Relaxed structures: In0.875Ga0.125As/AlAs0.8125Sb0.1875 on InP(001)

Each layer is strained to the substrate's lattice, and an alloy is one quasirandom cell.

A superlattice of the two layers (Al24As44Ga3In21Sb4), relaxed in r2SCAN:
96
Lattice="8.3226 0 0 0 8.3226 0 0 0 35.4601" pbc="T T T"
In 0.005 0.013 0.717
In 0.004 4.145 0.724
In 4.155 0.104 0.776
Ga 4.156 4.071 0.763
As 2.167 4.117 2.229
As 6.155 4.126 2.208
As 2.063 0.031 2.324
As 6.259 0.02 2.302
In 2.101 6.214 3.815
In 6.22 6.213 3.805
In 2.076 2.1 3.915
In 6.247 2.098 3.867
As 4.165 6.237 5.408
As 8.317 6.227 5.376
As 4.186 2.077 5.466
As 8.298 2.087 5.479
In 4.188 4.182 7.01
In 8.295 4.195 7.015
In 4.185 8.294 7.013
In 8.294 8.282 7.019
As 2.083 4.164 8.536
As 6.239 4.262 8.637
As 2.09 8.318 8.561
As 6.225 8.216 8.661
In 2.105 2.096 10.118
In 6.224 2.093 10.117
In 2.101 6.226 10.12
Ga 6.222 6.222 10.124
As 0.003 2.075 11.649
As 4.258 6.15 11.638
As 8.225 6.24 11.553
As 4.166 2.175 11.735
Ga 4.187 4.188 13.156
In 8.305 4.185 13.17
In 4.183 8.296 13.167
In 8.301 8.292 13.175
As 2.187 4.196 14.613
As 6.142 4.173 14.658
As 2.085 8.296 14.715
As 6.238 8.313 14.763
In 2.115 2.11 16.217
In 6.209 2.109 16.27
In 2.104 6.218 16.286
In 6.222 6.215 16.301
As 0.014 2.103 17.796
As 4.147 2.087 17.884
As 0.006 6.223 17.871
As 4.158 6.237 17.914
Al 0.005 0.033 19.158
Al 4.157 0.007 19.225
Al 0.005 4.131 19.195
Al 4.157 4.155 19.238
As 2.059 0.025 20.565
As 6.264 0.027 20.555
As 2.064 4.138 20.583
As 6.259 4.136 20.573
Al 1.987 6.246 21.892
Al 6.336 6.246 21.884
Al 2.079 2.078 21.983
Al 6.244 2.078 21.978
As 8.322 2.08 23.336
As 8.321 6.244 23.336
As 4.163 2.079 23.381
Sb 4.163 6.245 23.375
Al 8.322 0.007 24.701
Al 8.322 4.155 24.7
Al 4.162 0.097 24.855
Al 4.162 4.065 24.854
As 2.021 0.017 26.141
As 6.302 0.017 26.142
As 2.02 4.146 26.144
As 6.303 4.146 26.145
Al 1.952 2.079 27.524
Al 6.37 2.079 27.524
Al 1.969 6.246 27.502
Al 6.353 6.246 27.502
As -0.001 2.074 29.01
Sb 4.161 2.08 28.977
Sb 4.161 6.247 28.974
As 0 6.252 29.002
Al 8.322 0.015 30.407
Al 8.322 4.15 30.371
Al 4.162 0.001 30.568
Al 4.162 4.165 30.558
As 2.025 4.15 31.822
As 6.297 4.151 31.826
As 2.042 0.019 31.86
As 6.28 0.019 31.863
Al 2.068 2.103 33.245
Al 6.253 2.103 33.249
Al 1.975 6.23 33.173
Al 6.346 6.23 33.18
As 0.001 2.083 34.582
As 4.159 2.176 34.624
As 0.003 6.239 34.606
Sb 4.157 6.163 34.653
